Relaxed structures from a DFT study of an N vacancy near the interface of SiO2 on Si3N4

They can include metastable forms and reference structures, such as a clean host or a free molecule. Learned potentials proposed many of the starting structures, and made any amorphous part.

A periodic cell (H11N80O75Si97, net moment 1 μB), relaxed in HSE06:
263
Lattice="11.3 0 0 0 11.3 0 0.0291 0.0511 25.4063" pbc="T T T"
Si 1.051 7.943 -0.002
O 6.315 10.146 0.15
Si 6.876 8.626 0.258
Si 3.227 9.73 0.317
O 10.508 10.59 0.341
O 9.019 5.909 0.376
N 1.803 6.477 0.365
N 10.727 7.875 0.458
Si 9.651 2.262 0.713
O 5.009 5.926 0.811
N 4.205 8.372 0.83
N 1.689 9.271 0.892
O 11.1 2.958 0.965
Si 1.17 2.033 1.074
Si 6.143 4.804 1.102
N 3.792 11.147 1.097
N 8.318 3.104 1.31
Si 3.496 3.841 1.341
Si 5.524 10.916 1.293
Si 10.021 6.619 1.43
N 6.284 1.043 1.629
O 2.573 2.551 1.69
N 5.104 3.52 1.739
N 9.283 0.881 1.846
N 6.64 7.966 1.846
Si 10.639 11.135 1.897
N 11.219 5.516 2.025
Si 1.539 6.14 1.987
Si 7.791 1.603 2.089
N 0.699 0.888 2.226
N 2.732 4.971 2.353
N 7.128 5.285 2.449
Si 5.047 8.424 2.391
Si 1.32 9.2 2.589
Si 5.535 2.161 2.733
Si 8.053 3.897 2.822
N 5.221 10.064 2.81
N 9.164 7.104 2.923
N 11 9.781 2.869
Si 3.773 11.027 2.893
Si 7.41 6.926 2.969
H 10.289 9.063 2.957
N 1.491 7.55 3.094
N 7.09 2.55 3.423
Si 10.997 4.622 3.476
H 3.638 6.903 3.497
N 2.401 10.19 3.521
N 4.324 1.271 3.642
N 4.422 7.499 3.711
Si 0.738 1.698 3.837
N 0.897 3.429 3.755
N 9.508 3.85 3.758
Si 2.401 4.243 3.862
H 9.758 1.88 4.106
N 10.495 1.289 4.456
Si 9.671 6.716 4.562
N 6.844 7.359 4.598
N 2.437 5.67 4.745
N 11.18 6 4.665
Si 1.362 6.92 4.738
N 1.983 1.142 4.916
N 3.45 3.524 5.008
Si 3.55 1.86 5.122
Si 1.927 10.718 5.112
H 7.413 2.484 5.205
N 8.475 5.544 5.163
Si 5.262 7.209 5.18
Si 9.064 4.003 5.484
N 0.35 10.408 5.675
Si 10.304 0.293 5.764
Si 7.8 6.837 5.944
N 9.267 7.787 5.864
N 8.061 2.713 5.966
Si 3.322 4.984 5.977
N 4.878 5.672 6.045
N 1.873 7.7 6.225
N 3.115 10.134 6.236
N 8.929 10.685 6.241
H 10.911 4.936 6.394
H 5.594 10.668 6.454
N 5.094 8.283 6.572
N 4.208 1.526 6.696
N 10.238 4.231 6.668
Si 3.38 8.518 6.808
Si 9.275 9.1 6.897
Si 4.317 11.123 6.993
N 10.719 0.827 7.336
N 2.269 5.15 7.374
N 7.017 6.575 7.42
Si 0.368 10.61 7.375
Si 5.806 5.28 7.454
Si 7.478 2.505 7.563
N 6.076 3.549 7.671
Si 1.84 6.782 7.746
N 7.733 9.223 7.798
Si 8.066 10.986 7.767
Si 6.357 8.167 7.873
N 6.807 0.884 7.957
N 10.719 9.313 7.979
N 1.679 0.175 8.073
Si 4.704 2.531 8.108
Si 10.263 3.737 8.276
N 3.183 7.671 8.329
Si 0.577 1.436 8.422
N 0.6 3.098 8.37
N 8.939 2.669 8.494
Si 1.968 4.048 8.643
N 4.243 10.839 8.723
N 3.287 3.085 8.879
N 4.91 5.526 8.865
N 0.576 6.947 8.924
Si 9.383 1.137 9.238
Si 5.714 0.362 9.282
Si 0.227 8.594 9.296
Si 4.313 7.001 9.447
Si 2.602 10.952 9.405
N 5.633 8.122 9.47
N 10.215 4.856 9.581
H 5.271 4.958 9.621
N 5.093 1.841 9.741
N 11.027 0.954 9.848
N 1.685 9.536 9.843
H 9.417 4.735 10.186
N 1.714 4.847 10.155
Si 0.241 5.738 10.192
N 6.543 10.581 10.259
Si 3.548 2.285 10.41
N 2.35 1.002 10.608
N 8.506 1.219 10.705
Si 8.23 10.797 10.664
Si 5.88 9.118 10.84
N 10.901 8.659 10.887
N 3.873 6.486 11.04
H 8.798 7.017 11.029
Si 0.593 0.793 11.303
Si 2.923 5.024 11.347
Si 1.173 9.191 11.445
N 3.64 3.468 11.701
N 11.17 6.241 11.834
Si 9.964 7.516 11.769
O 7.057 8.733 11.934
N 4.477 9.165 11.899
N 0.932 10.654 12.241
Si 9.049 1.131 12.314
Si 3.767 7.636 12.315
N 2.041 8.012 12.389
N 8.734 10.712 12.356
N 10.752 1.605 12.473
O 2.232 5.419 12.776
Si 1.152 6.617 12.93
O 5.556 4.731 12.965
Si 7.415 9.929 13.03
N 6.076 11.056 12.986
Si 4.475 3.524 13.25
N 9.599 8.13 13.324
Si 4.605 10.248 13.292
O 7.963 1.762 13.383
H 10.123 8.982 13.494
O 3.252 11.124 13.464
O 5.338 2.219 13.579
Si 6.51 1.17 13.848
N 4.652 7.075 13.761
Si 1.694 10.753 13.752
Si 5.979 5.957 13.934
O 7.441 6.72 13.908
Si 0.036 1.871 14.049
O 1.037 3.123 14.224
O 0.918 0.604 14.528
O 0.845 6.901 14.507
Si 8.393 7.922 14.521
O 3.513 3.712 14.581
N 7.533 9.408 14.66
O 1.507 9.455 14.664
N 4.84 9.59 14.891
O 10.131 1.998 15.104
Si 4.518 7.958 15.244
O 6.492 0.559 15.374
Si 2.162 3.294 15.397
O 6.144 5.175 15.353
Si 1.527 8.051 15.446
Si 6.293 10.233 15.608
O 3.047 7.673 15.826
O 9.098 7.777 15.965
O 2.364 1.882 16.218
O 5.624 7.436 16.338
O 1.513 4.389 16.45
Si 10.183 1.948 16.714
Si 6.309 6.001 16.729
O 10.499 5.838 16.838
O 0.813 8.267 16.87
O 0.053 0.977 17.241
O 8.716 1.522 17.174
Si 9.283 6.813 17.242
O 6.152 10.046 17.222
O 10.509 3.378 17.337
O 7.808 6.12 17.335
Si 1.658 0.915 17.361
Si 0.169 4.659 17.357
O 1.944 10.598 17.489
O 5.461 5.171 17.783
Si 1.208 9.267 18.096
O 4.679 2.818 18.379
Si 7.965 1.808 18.563
O 7.276 3.276 18.586
Si 5.824 10.807 18.62
O 2.249 1.602 18.708
Si 5.799 3.931 18.746
O 9.642 7.525 18.667
O 11.086 9.702 18.744
O 4.363 0.186 18.754
O 6.813 0.742 18.758
O 0.51 4.983 18.886
Si 3.811 1.667 19.12
O 2.095 8.412 19.181
Si 9.968 8.855 19.554
O 9.042 1.522 19.726
O 8.553 9.588 19.782
O 6.027 9.852 19.92
O 5.737 4.624 20.197
O 3.828 6.569 20.219
Si 0.707 4.947 20.481
Si 2.487 7.468 20.461
O 3.901 2.119 20.667
O 1.824 3.81 20.734
O 1.283 6.431 20.851
Si 7.356 9.849 20.856
Si 4.83 5.618 21.092
O 10.592 8.752 21.062
Si 8.959 0.993 21.253
O 10.637 4.539 21.3
Si 3.12 3.248 21.513
O 7.656 11.328 21.501
O 10.228 0.062 21.618
O 2.838 8.438 21.723
O 3.977 4.548 21.966
O 5.783 6.535 21.994
O 7.248 8.712 22.007
O 8.957 2.4 22.059
Si 10.828 9.96 22.149
O 1.106 10.26 22.384
Si 10.034 3.549 22.474
O 2.655 2.464 22.82
Si 6.805 7.405 22.883
O 11.282 2.692 23.016
Si 2.173 9.198 22.974
O 8.086 6.491 23.289
O 10.126 9.464 23.514
Si 1.407 2.947 23.692
O 9.324 4.334 23.703
O 1.457 4.624 23.767
O 1.265 8.144 23.812
O 3.681 6.55 24.03
O 3.214 9.814 24.07
N 6.117 7.788 24.407
Si 8.336 5.373 24.45
Si 2.545 5.508 24.6
H 9.56 1.83 24.747
O 1.508 1.895 24.92
O 6.932 4.772 25.04
Si 9.965 9.271 25.105
O 3.362 4.243 25.201
Si 4.713 7.167 25.154
O 8.449 8.884 25.375

A periodic cell (H11N80O75Si97, charge +3), relaxed in HSE06:
263
Lattice="11.3 0 0 0 11.3 0 0.0291 0.0511 25.4063" pbc="T T T"
O 6.324 10.128 0.141
Si 6.89 8.607 0.247
N 1.801 6.443 0.348
Si 3.231 9.71 0.293
O 10.528 10.579 0.348
O 9.001 5.903 0.397
N 10.737 7.862 0.466
Si 9.66 2.24 0.706
O 5.004 5.914 0.819
N 4.211 8.355 0.808
N 1.696 9.239 0.874
O 11.111 2.929 0.973
Si 1.187 2.014 1.078
Si 6.139 4.793 1.1
N 3.796 11.125 1.092
N 8.319 3.074 1.308
Si 3.504 3.826 1.345
Si 5.531 10.891 1.279
Si 10.021 6.609 1.426
N 6.289 1.015 1.642
O 2.574 2.546 1.73
N 5.109 3.504 1.756
N 6.646 7.947 1.84
N 9.3 0.866 1.872
Si 10.651 11.116 1.894
N 11.217 5.498 2.026
Si 1.538 6.115 1.966
Si 7.8 1.574 2.085
N 0.714 0.872 2.242
N 2.747 4.969 2.36
Si 5.047 8.396 2.357
N 7.125 5.265 2.457
Si 1.314 9.155 2.551
Si 5.544 2.142 2.729
Si 8.051 3.875 2.804
N 5.225 10.031 2.806
N 9.166 7.088 2.938
N 11.012 9.766 2.88
Si 3.784 10.989 2.87
Si 7.412 6.908 2.953
H 10.294 9.052 2.952
N 1.483 7.519 3.092
N 7.1 2.522 3.438
H 3.665 6.817 3.411
Si 10.997 4.606 3.465
N 2.408 10.14 3.496
N 4.328 1.239 3.648
N 9.508 3.834 3.75
N 4.405 7.453 3.667
Si 0.74 1.701 3.818
N 0.903 3.422 3.77
Si 2.407 4.229 3.852
H 9.753 1.798 3.986
N 10.505 1.327 4.462
Si 9.67 6.699 4.566
N 6.829 7.334 4.6
N 11.173 5.97 4.685
Si 1.35 6.893 4.724
N 2.423 5.641 4.767
N 1.963 1.097 4.936
N 3.443 3.489 5.019
Si 1.87 10.664 5.021
Si 3.538 1.824 5.082
Si 5.232 7.168 5.126
H 7.461 2.43 5.156
N 8.473 5.517 5.181
Si 9.058 3.973 5.449
H 6.255 10.784 5.642
Si 10.267 0.268 5.689
N 0.312 10.359 5.652
Si 7.791 6.815 5.932
N 9.263 7.756 5.898
N 8.085 2.653 5.958
Si 3.302 4.948 5.982
N 4.854 5.646 6.05
N 8.884 10.64 6.018
N 1.856 7.676 6.239
N 3.002 10.145 6.264
H 10.892 4.903 6.359
N 5.03 8.279 6.507
N 10.222 4.199 6.66
Si 7.294 10.779 6.68
N 4.072 1.506 6.768
Si 3.348 8.514 6.804
Si 9.191 9.132 6.857
Si 3.32 0.1 7.326
N 10.672 0.748 7.292
Si 0.293 10.565 7.331
N 2.258 5.122 7.413
Si 5.793 5.239 7.43
N 6.992 6.527 7.406
Si 7.442 2.411 7.504
N 7.535 9.236 7.501
N 6.059 3.488 7.652
N 6.835 0.763 7.847
Si 1.834 6.768 7.754
Si 6.28 8.098 7.763
N 10.621 9.321 8
N 1.649 0.201 8.136
Si 4.677 2.536 8.131
Si 10.258 3.773 8.259
N 3.171 7.677 8.349
Si 0.378 1.431 8.418
N 0.559 3.075 8.414
N 8.883 2.691 8.546
Si 1.952 4.023 8.674
N 4.052 10.845 8.784
N 3.263 3.047 8.94
N 4.908 5.489 8.859
N 0.565 6.943 8.961
Si 5.654 0.283 9.122
Si 0.136 8.571 9.292
Si 4.322 6.981 9.428
N 5.672 8.097 9.407
N 10.229 4.801 9.637
H 5.308 4.964 9.627
Si 2.492 10.933 9.611
N 5.097 1.763 9.716
Si 9.269 1.697 9.821
H 9.313 5.152 9.885
N 1.553 9.547 9.875
N 10.849 1.064 9.961
N 1.71 4.812 10.199
Si 0.267 5.721 10.224
N 6.529 10.606 10.2
Si 3.555 2.261 10.458
N 2.263 1.016 10.699
Si 6.038 9.055 10.761
N 10.796 8.633 10.893
N 3.885 6.478 11.026
N 8.199 1.586 11.066
H 8.77 6.868 11.085
Si 0.543 0.838 11.399
Si 2.952 5.011 11.372
Si 7.262 0.148 11.463
Si 1.069 9.181 11.474
Si 9.952 7.428 11.745
N 3.638 3.428 11.753
O 7.295 8.747 11.812
N 4.677 9.117 11.83
N 11.2 6.248 11.885
Si 3.824 7.663 12.272
N 0.804 10.648 12.259
N 8.702 10.908 12.346
N 2.076 8.068 12.356
N 10.78 1.731 12.543
Si 9.115 1.27 12.585
N 6.088 0.114 12.744
O 2.268 5.451 12.797
Si 1.216 6.666 12.947
O 5.465 4.74 12.989
Si 8.154 9.492 13.001
Si 4.796 10.291 13.124
O 3.335 10.956 13.203
N 9.433 8.213 13.277
Si 4.41 3.528 13.357
O 8.034 1.897 13.634
Si 1.796 10.81 13.646
N 4.653 7.108 13.733
H 10.239 8.667 13.715
O 5.363 2.34 13.845
Si 6.544 1.289 13.957
Si 5.903 5.933 13.978
O 7.415 6.645 13.951
Si 0.167 1.955 14.113
O 1.431 0.966 14.154
O 0.834 3.361 14.473
O 0.821 7.079 14.47
O 3.396 3.71 14.626
N 7.647 9.359 14.635
Si 8.318 7.78 14.679
O 1.411 9.66 14.689
N 5.012 9.657 14.726
O 10.32 1.516 15.143
Si 4.564 8.062 15.167
O 6.587 0.506 15.354
O 6.039 5.173 15.397
Si 1.526 8.221 15.437
Si 2.088 3.385 15.555
Si 6.397 10.209 15.585
O 3.074 7.909 15.721
O 9.21 7.699 15.975
O 2.188 1.948 16.347
O 5.641 7.486 16.265
O 1.63 4.552 16.603
Si 10.244 1.829 16.746
Si 6.251 6.028 16.761
O 10.499 5.809 16.922
O 0.83 8.316 16.862
O 10.652 3.335 17.024
O 8.73 1.591 17.157
O 6.184 10.013 17.175
O 7.776 6.161 17.292
Si 9.291 6.77 17.327
Si 0.194 4.639 17.406
O 0.024 0.912 17.494
Si 1.636 0.915 17.53
O 1.963 10.602 17.553
O 5.427 5.229 17.841
Si 1.227 9.26 18.147
O 4.67 2.833 18.376
O 7.257 3.298 18.55
Si 7.965 1.838 18.557
Si 5.856 10.793 18.594
O 4.404 0.192 18.72
O 6.847 0.727 18.674
O 9.619 7.503 18.72
O 2.286 1.584 18.837
Si 5.783 3.947 18.768
O 11.094 9.66 18.774
O 0.374 4.796 18.971
Si 3.868 1.662 19.167
O 2.116 8.361 19.172
Si 9.97 8.841 19.603
O 9.022 1.559 19.731
O 8.562 9.589 19.784
O 6.049 9.835 19.884
O 5.747 4.602 20.227
O 3.832 6.524 20.242
Si 0.709 4.879 20.544
Si 2.491 7.421 20.468
O 4.002 2.118 20.703
O 1.871 3.783 20.763
O 1.272 6.387 20.811
Si 7.358 9.841 20.856
Si 4.84 5.593 21.129
O 10.591 8.73 21.098
Si 8.948 0.991 21.255
O 10.661 4.503 21.394
Si 3.167 3.217 21.548
O 7.639 11.328 21.48
O 10.216 0.047 21.595
O 2.825 8.41 21.713
O 4.006 4.523 22.02
O 5.8 6.525 22.001
O 7.26 8.701 22.003
O 8.956 2.375 22.092
Si 10.827 9.963 22.16
O 1.106 10.258 22.382
Si 10.041 3.502 22.538
O 2.672 2.405 22.826
Si 6.83 7.388 22.88
Si 2.168 9.185 22.959
O 11.282 2.627 23.071
O 8.106 6.464 23.291
O 10.125 9.473 23.526
Si 1.426 2.895 23.696
O 9.334 4.287 23.768
O 1.478 4.575 23.758
O 1.259 8.125 23.793
O 3.689 6.522 24.022
O 3.215 9.796 24.054
N 6.137 7.763 24.406
Si 8.338 5.352 24.461
Si 2.557 5.472 24.583
H 9.565 1.777 24.755
O 1.552 1.861 24.942
O 6.93 4.755 25.049
Si 4.725 7.144 25.136
Si 9.975 9.263 25.11
O 3.373 4.216 25.208
Si 1.083 7.962 25.38
O 8.466 8.876 25.403
